Relaxed structures from a DFT study of H2O2 adsorbed on hydroxylated hexagonal La2O3(0001), with 10.0 OH per nm²

They can include metastable forms and reference structures, such as a clean host or a free molecule. Learned potentials proposed many of the starting structures, and made any amorphous part.

A slab (H14La36O62), relaxed in r2SCAN+rVV10 with the first 45 atoms held:
112
Lattice="11.7859 0 0 -5.893 10.2069 0 0 0 29" pbc="T T F"
O 1.963 1.134 5
O 5.891 1.134 5
O 9.82 1.134 5
O -0.001 4.536 5
O 3.927 4.536 5
O 7.856 4.536 5
O -1.966 7.938 5
O 1.963 7.938 5
O 5.891 7.938 5
La -0.001 2.267 5.603
La 3.928 2.267 5.603
La 7.856 2.267 5.603
La -1.965 5.67 5.603
La 1.963 5.67 5.603
La 5.892 5.67 5.603
La -3.93 9.072 5.603
La -0.001 9.072 5.603
La 3.928 9.072 5.603
O 3.926 0 7.106
O 7.855 0 7.106
O 11.784 0 7.106
O 1.962 3.402 7.106
O 5.891 3.402 7.106
O 9.82 3.402 7.106
O -0.002 6.805 7.106
O 3.926 6.805 7.106
O 7.855 6.805 7.106
La 1.96 1.131 8.585
La 5.888 1.131 8.585
La 9.817 1.131 8.585
La -0.005 4.533 8.585
La 3.924 4.533 8.585
La 7.853 4.533 8.585
La -1.969 7.936 8.585
La 1.96 7.936 8.585
La 5.888 7.936 8.585
O -0.004 2.265 9.241
O 3.924 2.265 9.241
O 7.853 2.265 9.241
O -1.968 5.668 9.241
O 1.96 5.668 9.241
O 5.889 5.668 9.241
O -3.933 9.07 9.241
O -0.004 9.07 9.241
O 3.924 9.07 9.241
O 1.895 1.149 11.044
O 5.878 1.055 11.02
O 9.893 1.183 11.042
O 5.881 7.929 10.962
O 3.972 4.561 11.107
O 7.775 4.556 11.078
O -1.913 7.875 11.113
O 1.939 7.926 11.125
O 0.004 4.568 11.26
La 3.9 2.216 11.688
La 7.86 2.212 11.707
La -2.072 5.626 11.739
La 2.053 5.667 11.744
La 5.888 5.771 11.731
La -3.959 9.052 11.731
La -0.012 9.082 11.665
La 3.985 9.119 11.746
La 0.007 2.26 11.788
O 5.842 2.774 13.232
O -4.041 7.091 13.288
O 4.043 7.274 13.282
O 6.061 9.847 13.268
O 3.618 0.076 13.383
O 8.193 0.261 13.436
O 2.471 3.161 13.356
O 9.192 3.275 13.356
H 5.873 3.648 13.699
O 0.055 8.725 14.007
O 1.744 5.84 14.106
O -1.633 5.876 14.089
O -0.072 2.372 14.292
O 5.842 5.186 14.264
La 1.894 1.151 14.651
La 5.864 7.766 14.716
La 5.876 0.81 14.826
La 8.079 4.735 14.818
La 9.676 1.438 14.909
La 3.666 4.573 14.872
La -1.973 8.013 14.899
La 2.104 8.028 14.903
La 0.016 4.63 15.072
O 4.024 2.277 15.708
O 7.408 2.52 15.745
O 4.329 9.419 15.783
O -4.228 9.25 15.929
O 3.898 6.617 16.223
O 0.078 6.897 16.248
O -1.895 3.677 16.35
O -3.743 6.658 16.371
O 1.621 9.915 16.421
O -1.251 9.716 16.527
H -4.046 8.545 16.57
H 3.898 9.351 16.643
H 3.893 2.164 16.655
H 7.53 2.304 16.676
O 1.861 4.051 16.699
H 0.591 0.136 16.828
H -2 10.082 17.008
O 0.322 1.062 17.072
H -0.037 7.292 17.117
H 0.922 9.742 17.067
H 1.571 2.631 17.154
H 3.954 6.73 17.175
O 1.667 1.608 17.27
H -1.94 3.594 17.306
H -3.611 6.422 17.294
H 1.843 4.702 17.409

A slab (H14La36O62), relaxed in r2SCAN+rVV10 with the first 45 atoms held:
112
Lattice="11.7859 0 0 -5.893 10.2069 0 0 0 29" pbc="T T F"
O 1.963 1.134 5
O 5.891 1.134 5
O 9.82 1.134 5
O -0.001 4.536 5
O 3.927 4.536 5
O 7.856 4.536 5
O -1.966 7.938 5
O 1.963 7.938 5
O 5.891 7.938 5
La -0.001 2.267 5.603
La 3.928 2.267 5.603
La 7.856 2.267 5.603
La -1.965 5.67 5.603
La 1.963 5.67 5.603
La 5.892 5.67 5.603
La -3.93 9.072 5.603
La -0.001 9.072 5.603
La 3.928 9.072 5.603
O 3.926 0 7.106
O 7.855 0 7.106
O 11.784 0 7.106
O 1.962 3.402 7.106
O 5.891 3.402 7.106
O 9.82 3.402 7.106
O -0.002 6.805 7.106
O 3.926 6.805 7.106
O 7.855 6.805 7.106
La 1.96 1.131 8.585
La 5.888 1.131 8.585
La 9.817 1.131 8.585
La -0.005 4.533 8.585
La 3.924 4.533 8.585
La 7.853 4.533 8.585
La -1.969 7.936 8.585
La 1.96 7.936 8.585
La 5.888 7.936 8.585
O -0.004 2.265 9.241
O 3.924 2.265 9.241
O 7.853 2.265 9.241
O -1.968 5.668 9.241
O 1.96 5.668 9.241
O 5.889 5.668 9.241
O -3.933 9.07 9.241
O -0.004 9.07 9.241
O 3.924 9.07 9.241
O 5.885 1.056 11.008
O 9.892 1.181 11.031
O 5.884 7.933 10.962
O 1.889 1.164 11.06
O 3.976 4.578 11.096
O 7.78 4.563 11.09
O -1.91 7.87 11.102
O -0.008 4.556 11.245
O 1.933 7.908 11.153
La 3.913 2.225 11.682
La 7.86 2.21 11.696
La 2.035 5.631 11.743
La 5.894 5.781 11.735
La -3.947 9.054 11.722
La -0.021 9.086 11.67
La 3.986 9.12 11.747
La -0.015 2.255 11.792
La -2.069 5.634 11.752
O 5.856 2.768 13.23
O -5.693 9.87 13.242
O 3.697 0.129 13.335
O 2.493 3.224 13.339
O -4.041 7.092 13.27
O 8.208 0.224 13.413
O 9.191 3.233 13.352
O 4.037 7.368 13.366
H 5.849 3.65 13.684
O 0.043 8.71 14.018
O -1.634 5.844 14.121
O 1.718 5.825 14.116
O 5.797 5.194 14.231
O -0.089 2.373 14.36
La 1.889 1.168 14.569
La 5.859 0.804 14.81
La 8.044 4.723 14.794
La 5.938 7.816 14.759
La 2.092 8.002 14.832
La 9.616 1.434 14.923
La 3.658 4.597 14.9
La -1.957 7.976 14.985
La 0.001 4.611 15.153
O 3.97 2.252 15.721
O 7.312 2.554 15.752
O -3.983 9.274 15.764
O 4.845 9.708 16.081
O 3.924 6.777 16.196
O -1.977 3.664 16.337
O 7.896 6.57 16.298
O 0.063 6.893 16.288
O 1.913 9.992 16.289
O -1.086 9.701 16.571
H 3.87 2.193 16.677
H 7.506 2.427 16.686
H -4.12 9.288 16.715
H 4.156 9.444 16.704
O 1.924 4.122 16.753
H -0.12 0.626 17.016
H -0.005 7.369 17.121
H 1.414 9.932 17.111
H -1.807 10.12 17.051
O 1.539 1.634 17.162
H 1.607 2.657 17.15
H 3.95 6.808 17.157
H -1.946 3.563 17.292
H 7.913 6.674 17.253
H 1.871 4.753 17.477
O 0.155 1.408 17.575

A slab (H14La36O62), relaxed in r2SCAN+rVV10 with the first 45 atoms held:
112
Lattice="11.7859 0 0 -5.893 10.2069 0 0 0 29" pbc="T T F"
O 1.963 1.134 5
O 5.891 1.134 5
O 9.82 1.134 5
O -0.001 4.536 5
O 3.927 4.536 5
O 7.856 4.536 5
O -1.966 7.938 5
O 1.963 7.938 5
O 5.891 7.938 5
La -0.001 2.267 5.603
La 3.928 2.267 5.603
La 7.856 2.267 5.603
La -1.965 5.67 5.603
La 1.963 5.67 5.603
La 5.892 5.67 5.603
La -3.93 9.072 5.603
La -0.001 9.072 5.603
La 3.928 9.072 5.603
O 3.926 0 7.106
O 7.855 0 7.106
O 11.784 0 7.106
O 1.962 3.402 7.106
O 5.891 3.402 7.106
O 9.82 3.402 7.106
O -0.002 6.805 7.106
O 3.926 6.805 7.106
O 7.855 6.805 7.106
La 1.96 1.131 8.585
La 5.888 1.131 8.585
La 9.817 1.131 8.585
La -0.005 4.533 8.585
La 3.924 4.533 8.585
La 7.853 4.533 8.585
La -1.969 7.936 8.585
La 1.96 7.936 8.585
La 5.888 7.936 8.585
O -0.004 2.265 9.241
O 3.924 2.265 9.241
O 7.853 2.265 9.241
O -1.968 5.668 9.241
O 1.96 5.668 9.241
O 5.889 5.668 9.241
O -3.933 9.07 9.241
O -0.004 9.07 9.241
O 3.924 9.07 9.241
O 5.883 1.057 11.005
O 9.891 1.183 11.03
O 5.888 7.934 10.965
O 1.889 1.162 11.057
O 3.977 4.579 11.101
O 7.779 4.563 11.089
O -1.907 7.869 11.11
O -0.008 4.552 11.235
O 1.935 7.905 11.155
La 3.91 2.222 11.685
La 7.856 2.208 11.696
La 2.03 5.627 11.741
La 5.895 5.782 11.734
La -3.943 9.057 11.725
La -0.017 9.089 11.67
La 3.986 9.121 11.747
La -0.015 2.254 11.791
La -2.066 5.628 11.753
O 5.841 2.762 13.241
O -5.693 9.872 13.247
O 3.693 0.139 13.34
O 2.49 3.221 13.338
O 9.18 3.231 13.348
O -4.029 7.093 13.281
O 8.218 0.222 13.404
O 4.042 7.381 13.377
H 5.857 3.648 13.686
O 0.05 8.722 14.017
O -1.613 5.826 14.121
O 1.721 5.819 14.114
O 5.809 5.2 14.227
O -0.092 2.381 14.353
La 1.886 1.18 14.585
La 5.847 0.806 14.835
La 8.05 4.727 14.799
La 5.947 7.827 14.76
La 2.091 7.996 14.831
La 9.609 1.436 14.913
La 3.668 4.593 14.888
La -1.944 7.965 14.966
La 0.014 4.603 15.177
O 3.938 2.239 15.746
O 7.295 2.563 15.75
O -3.946 9.26 15.726
O 4.94 9.798 16.145
O 3.942 6.8 16.19
O -2.009 3.675 16.334
O 7.905 6.591 16.304
O 0.096 6.892 16.288
O 1.95 10.007 16.268
O -1.069 9.666 16.577
H 3.751 2.281 16.691
H 7.517 2.467 16.681
H -4.047 9.166 16.678
O 1.99 4.158 16.756
H 4.265 9.526 16.779
H 0.174 0.517 16.861
O 0.988 1.07 17.122
H -0.003 7.403 17.098
H 1.505 9.957 17.12
H -1.771 10.102 17.068
H 3.978 6.817 17.15
H -1.83 3.475 17.258
H 7.945 6.573 17.263
H 1.079 2.954 17.431
H 1.964 4.895 17.377
O 0.379 2.276 17.679

A slab (H14La36O62), relaxed in r2SCAN+rVV10 with the first 45 atoms held:
112
Lattice="11.7859 0 0 -5.893 10.2069 0 0 0 29" pbc="T T F"
O 1.963 1.134 5
O 5.891 1.134 5
O 9.82 1.134 5
O -0.001 4.536 5
O 3.927 4.536 5
O 7.856 4.536 5
O -1.966 7.938 5
O 1.963 7.938 5
O 5.891 7.938 5
La -0.001 2.267 5.603
La 3.928 2.267 5.603
La 7.856 2.267 5.603
La -1.965 5.67 5.603
La 1.963 5.67 5.603
La 5.892 5.67 5.603
La -3.93 9.072 5.603
La -0.001 9.072 5.603
La 3.928 9.072 5.603
O 3.926 0 7.106
O 7.855 0 7.106
O 11.784 0 7.106
O 1.962 3.402 7.106
O 5.891 3.402 7.106
O 9.82 3.402 7.106
O -0.002 6.805 7.106
O 3.926 6.805 7.106
O 7.855 6.805 7.106
La 1.96 1.131 8.585
La 5.888 1.131 8.585
La 9.817 1.131 8.585
La -0.005 4.533 8.585
La 3.924 4.533 8.585
La 7.853 4.533 8.585
La -1.969 7.936 8.585
La 1.96 7.936 8.585
La 5.888 7.936 8.585
O -0.004 2.265 9.241
O 3.924 2.265 9.241
O 7.853 2.265 9.241
O -1.968 5.668 9.241
O 1.96 5.668 9.241
O 5.889 5.668 9.241
O -3.933 9.07 9.241
O -0.004 9.07 9.241
O 3.924 9.07 9.241
O 5.891 1.05 11.011
O 9.885 1.177 11.033
O 5.891 7.933 10.96
O 1.889 1.165 11.051
O 3.987 4.568 11.088
O 7.789 4.57 11.096
O -1.935 7.894 11.12
O 1.92 7.89 11.142
O -0.011 4.561 11.259
La 3.914 2.21 11.697
La 7.861 2.216 11.679
La -2.064 5.649 11.748
La 2.047 5.621 11.738
La 5.89 5.785 11.729
La -0.013 9.077 11.658
La 3.981 9.107 11.742
La -0.01 2.242 11.8
La -3.978 9.091 11.764
O 5.893 2.768 13.222
O 5.919 9.855 13.233
O 2.542 3.237 13.34
O -4.068 7.148 13.292
O 4.019 7.29 13.342
O 3.656 0.204 13.419
O 8.184 0.181 13.398
O 9.199 3.216 13.357
H 5.856 3.647 13.679
O 0.01 8.689 13.996
O -1.709 5.84 14.132
O 1.689 5.811 14.116
O 5.836 5.188 14.233
O -0.062 2.376 14.304
La 5.907 7.829 14.745
La 5.903 0.791 14.783
La 1.977 1.373 14.788
La 9.682 1.359 14.826
La 8.039 4.687 14.788
La 2.058 7.983 14.821
La 3.67 4.634 14.896
La -2.005 8.002 14.971
La -0.018 4.629 15.137
O 4.215 2.313 15.748
O -4.034 9.302 15.734
O 7.481 2.492 15.761
O 3.891 6.759 16.192
O 4.75 9.65 16.156
O 7.951 6.534 16.315
O 0.04 6.887 16.256
O 1.863 9.932 16.312
O 1.898 3.652 16.367
O -1.731 3.418 16.495
O -1.084 9.695 16.559
H 7.604 2.169 16.659
H 4.062 2.349 16.697
H -4.141 9.288 16.691
H 4.013 9.447 16.747
H -0.086 0.326 16.888
O 0.664 0.979 17.141
H -0.012 7.309 17.118
H 1.277 9.817 17.07
H -1.722 10.136 17.125
H 1.658 3.316 17.239
H 3.882 6.826 17.151
H 9.514 3.572 17.276
H 7.915 6.693 17.261
H -0.551 2.469 17.39
O 0.02 1.946 18.014

A slab (H14La36O62), relaxed in r2SCAN+rVV10 with the first 45 atoms held:
112
Lattice="11.7859 0 0 -5.893 10.2069 0 0 0 29" pbc="T T F"
O 1.963 1.134 5
O 5.891 1.134 5
O 9.82 1.134 5
O -0.001 4.536 5
O 3.927 4.536 5
O 7.856 4.536 5
O -1.966 7.938 5
O 1.963 7.938 5
O 5.891 7.938 5
La -0.001 2.267 5.603
La 3.928 2.267 5.603
La 7.856 2.267 5.603
La -1.965 5.67 5.603
La 1.963 5.67 5.603
La 5.892 5.67 5.603
La -3.93 9.072 5.603
La -0.001 9.072 5.603
La 3.928 9.072 5.603
O 3.926 0 7.106
O 7.855 0 7.106
O 11.784 0 7.106
O 1.962 3.402 7.106
O 5.891 3.402 7.106
O 9.82 3.402 7.106
O -0.002 6.805 7.106
O 3.926 6.805 7.106
O 7.855 6.805 7.106
La 1.96 1.131 8.585
La 5.888 1.131 8.585
La 9.817 1.131 8.585
La -0.005 4.533 8.585
La 3.924 4.533 8.585
La 7.853 4.533 8.585
La -1.969 7.936 8.585
La 1.96 7.936 8.585
La 5.888 7.936 8.585
O -0.004 2.265 9.241
O 3.924 2.265 9.241
O 7.853 2.265 9.241
O -1.968 5.668 9.241
O 1.96 5.668 9.241
O 5.889 5.668 9.241
O -3.933 9.07 9.241
O -0.004 9.07 9.241
O 3.924 9.07 9.241
O 5.875 1.046 11.013
O 1.889 1.154 11.038
O 9.892 1.171 11.046
O 5.883 7.944 10.957
O 3.97 4.569 11.109
O 7.78 4.564 11.075
O -1.893 7.877 11.102
O 1.944 7.92 11.137
O -0.01 4.562 11.27
La 3.896 2.216 11.673
La 7.854 2.217 11.686
La 2.038 5.647 11.742
La 5.893 5.789 11.729
La -3.937 9.052 11.732
La -0.003 9.078 11.682
La 3.992 9.107 11.747
La -0.003 2.254 11.791
La -2.08 5.644 11.755
O 5.831 2.776 13.213
O -4.03 7.072 13.239
O 2.404 3.192 13.298
O 9.193 3.257 13.337
O 4.051 7.314 13.325
O -5.642 9.843 13.264
O 3.668 0.144 13.38
O 8.115 0.265 13.401
H 5.868 3.664 13.659
O 1.749 5.82 14.119
O -1.64 5.871 14.138
O 0.032 8.678 14.053
O 5.819 5.18 14.199
O -0.137 2.304 14.356
La 1.878 1.191 14.614
La 5.877 0.801 14.751
La 3.674 4.561 14.828
La 8.052 4.731 14.789
La 5.944 7.795 14.755
La 9.567 1.428 14.914
La 2.129 8 14.904
La -1.952 7.952 15.042
La 0.024 4.569 15.078
O 4.035 2.179 15.725
O 7.339 2.556 15.73
O 4.422 9.461 15.762
O -4.007 9.347 15.883
O 3.903 6.606 16.207
O 7.8 6.57 16.253
O 0.12 6.869 16.277
O 1.764 9.998 16.343
O -1.896 3.636 16.36
H 3.567 2.452 16.527
O 1.907 3.647 16.47
H 3.968 9.36 16.607
H 7.431 2.327 16.661
O -1.064 9.826 16.716
H -3.997 9.147 16.826
H 4.185 0.317 16.888
H 1.101 9.901 17.038
H 3.936 6.627 17.166
H -3.85 6.853 17.163
H 0.036 6.933 17.233
H -2.157 3.754 17.277
H 1.784 3.775 17.415
H -1.466 8.776 17.565
O -1.862 7.872 17.976
O -3.129 8.336 18.532
H -2.922 8.358 19.474

A slab (H14La36O62), relaxed in r2SCAN+rVV10 with the first 45 atoms held:
112
Lattice="11.7859 0 0 -5.893 10.2069 0 0 0 29" pbc="T T F"
O 1.963 1.134 5
O 5.891 1.134 5
O 9.82 1.134 5
O -0.001 4.536 5
O 3.927 4.536 5
O 7.856 4.536 5
O -1.966 7.938 5
O 1.963 7.938 5
O 5.891 7.938 5
La -0.001 2.267 5.603
La 3.928 2.267 5.603
La 7.856 2.267 5.603
La -1.965 5.67 5.603
La 1.963 5.67 5.603
La 5.892 5.67 5.603
La -3.93 9.072 5.603
La -0.001 9.072 5.603
La 3.928 9.072 5.603
O 3.926 0 7.106
O 7.855 0 7.106
O 11.784 0 7.106
O 1.962 3.402 7.106
O 5.891 3.402 7.106
O 9.82 3.402 7.106
O -0.002 6.805 7.106
O 3.926 6.805 7.106
O 7.855 6.805 7.106
La 1.96 1.131 8.585
La 5.888 1.131 8.585
La 9.817 1.131 8.585
La -0.005 4.533 8.585
La 3.924 4.533 8.585
La 7.853 4.533 8.585
La -1.969 7.936 8.585
La 1.96 7.936 8.585
La 5.888 7.936 8.585
O -0.004 2.265 9.241
O 3.924 2.265 9.241
O 7.853 2.265 9.241
O -1.968 5.668 9.241
O 1.96 5.668 9.241
O 5.889 5.668 9.241
O -3.933 9.07 9.241
O -0.004 9.07 9.241
O 3.924 9.07 9.241
O 1.901 1.134 11.017
O 5.876 1.056 11.014
O 5.892 7.923 10.971
O 9.879 1.21 11.058
O 3.961 4.563 11.112
O 7.779 4.581 11.056
O -1.901 7.867 11.147
O 1.942 7.924 11.12
O 0 4.555 11.285
La 3.891 2.207 11.69
La 7.83 2.245 11.709
La 5.877 5.753 11.724
La -3.948 9.068 11.725
La 0.009 9.085 11.668
La 3.986 9.135 11.719
La 0.028 2.233 11.787
La -2.064 5.615 11.778
La 2.046 5.663 11.761
O 5.779 2.776 13.219
O 6.095 9.842 13.216
O 2.436 3.118 13.349
O 4.011 7.32 13.264
O 3.633 0.112 13.412
O 8.113 0.299 13.372
O -3.981 7.149 13.403
O 9.014 3.359 13.457
H 5.906 3.654 13.669
O 0.071 8.641 14.023
O 1.8 5.758 14.136
O -1.57 5.868 14.12
O 5.852 5.194 14.186
O -0.194 2.308 14.261
La 1.858 1.234 14.72
La 5.856 7.832 14.659
La 5.872 0.796 14.775
La -2.026 8.059 14.822
La 9.51 1.465 14.918
La 3.706 4.524 14.897
La 2.143 8.01 14.866
La 8.08 4.846 14.96
La 0.042 4.543 15.089
O 4.346 9.438 15.709
O 4.12 2.201 15.758
O 7.309 2.612 15.756
O -4.107 9.218 15.856
O 3.8 6.668 16.253
O 1.74 10.029 16.315
O 1.644 3.201 16.358
O -1.887 3.613 16.395
O -1.053 9.589 16.524
O 0.773 6.588 16.568
H 3.963 9.311 16.585
H 3.986 2.131 16.707
H 7.374 2.387 16.69
O -2.802 6.607 16.736
O 6.57 6.389 16.815
H -4.037 8.921 16.768
H 2.178 5.982 17.05
H 1.063 9.837 16.978
O 3.148 5.662 17.107
H 7.515 6.543 17.16
H -1.702 9.869 17.174
H 1.967 3.33 17.253
H -2.012 3.573 17.346
H -2.114 6.206 17.272
H 0.354 7.109 17.261
H 5.866 6.422 17.469
